Relaxed surfaces of CsSnPt5Te2 (Pmma)

Miller indices refer to the conventional cell with roughly a = 8.6 Å, b = 11.4 Å, c = 4.3 Å. A slab's termination, or an adsorbate's site, needn't be the most stable one. Unless it was free, the lattice is the bulk crystal's, which may come from another functional.

A (010) slab with Pt10Sn2Te4 beyond the crystal's formula (Cs6Pt40Sn8Te16), relaxed in r2SCAN:
70
Lattice="8.7417 0 0 0 8.8998 0 0 0 38.257" pbc="T T F"
Cs 6.556 4.484 8.569
Te 0.029 2.192 10.468
Te 4.341 2.192 10.468
Te 0.06 6.734 10.468
Te 4.311 6.734 10.468
Pt 6.556 2.644 11.939
Pt 4.397 4.456 11.885
Pt 8.716 4.456 11.885
Pt 6.556 7.085 11.89
Pt 4.394 0.009 12.003
Pt 8.718 0.009 12.003
Pt 2.185 1.78 11.959
Pt 2.185 6.208 12.003
Sn 6.556 4.84 13.638
Sn 6.556 0.387 13.664
Pt 0.021 2.269 13.663
Pt 4.35 2.269 13.663
Sn 2.185 4.043 13.663
Pt 4.408 6.636 13.66
Pt 8.705 6.636 13.66
Sn 2.185 8.491 13.66
Pt 6.556 2.671 15.349
Pt 0.006 0 15.358
Pt 4.365 0 15.358
Pt 2.185 1.773 15.405
Pt 0.004 4.453 15.41
Pt 4.366 4.453 15.41
Pt 2.185 6.243 15.362
Pt 6.556 7.127 15.393
Te 4.383 2.22 16.852
Te 8.729 2.22 16.852
Te 0.003 6.682 16.853
Te 4.368 6.682 16.853
Cs 2.185 0.019 19.123
Cs 6.556 4.44 19.137
Cs 2.185 4.46 19.12
Cs 6.556 8.88 19.134
Te 4.374 2.218 21.404
Te 8.739 2.218 21.404
Te 0.012 6.68 21.405
Te 4.359 6.68 21.405
Pt 4.375 4.447 22.847
Pt 8.737 4.447 22.847
Pt 4.377 0 22.899
Pt 8.735 0 22.899
Pt 2.185 1.773 22.864
Pt 6.556 2.656 22.895
Pt 2.185 6.229 22.908
Pt 6.556 7.127 22.852
Sn 6.556 0.409 24.597
Pt 0.037 2.264 24.597
Pt 4.334 2.264 24.597
Sn 2.185 4.06 24.619
Sn 6.556 4.857 24.594
Pt 4.392 6.631 24.594
Pt 8.721 6.631 24.594
Sn 2.185 8.513 24.593
Pt 6.556 2.692 26.254
Pt 2.185 6.256 26.318
Pt 6.556 7.12 26.298
Pt 0.023 8.891 26.254
Pt 4.348 8.891 26.254
Pt 2.185 1.815 26.367
Pt 0.026 4.443 26.372
Pt 4.345 4.443 26.372
Te 4.43 2.166 27.789
Te 8.682 2.166 27.789
Te 4.4 6.708 27.789
Te 8.712 6.708 27.789
Cs 2.185 4.416 29.688

A (010) slab with Cs4Te2 beyond the crystal's formula (Cs8Pt20Sn4Te10), relaxed in r2SCAN:
42
Lattice="8.7417 0 0 0 8.8998 0 0 0 31.8699" pbc="T T F"
Te 0 6.675 8.691
Cs 2.173 4.484 10.548
Cs 6.575 4.475 10.549
Cs 2.166 8.875 10.549
Cs 6.569 8.866 10.548
Te 0 2.225 12.71
Te 4.371 2.225 12.74
Te 4.371 6.675 12.727
Te 0 6.675 12.774
Pt 8.721 0.026 14.206
Pt 2.173 1.799 14.208
Pt 6.569 2.65 14.208
Pt 0.021 4.424 14.206
Pt 4.389 4.451 14.206
Pt 2.204 6.217 14.219
Pt 6.538 7.133 14.219
Pt 4.352 8.899 14.206
Pt 4.371 2.225 15.919
Sn 6.56 4.846 15.919
Pt 0 6.675 15.9
Sn 2.182 8.503 15.919
Sn 6.56 0.396 15.951
Pt 0 2.225 15.97
Sn 2.182 4.053 15.951
Pt 4.371 6.675 15.951
Pt 4.389 0.001 17.664
Pt 2.204 1.767 17.651
Pt 6.538 2.683 17.651
Pt 4.352 4.449 17.664
Pt 8.721 4.476 17.664
Pt 2.173 6.249 17.662
Pt 6.569 7.1 17.662
Pt 0.021 8.874 17.664
Te 0 2.225 19.096
Te 4.371 2.225 19.143
Te 4.371 6.675 19.13
Te 0 6.675 19.16
Cs 2.173 0.034 21.322
Cs 6.575 0.025 21.321
Cs 2.166 4.425 21.321
Cs 6.569 4.416 21.322
Te 0 2.225 23.179
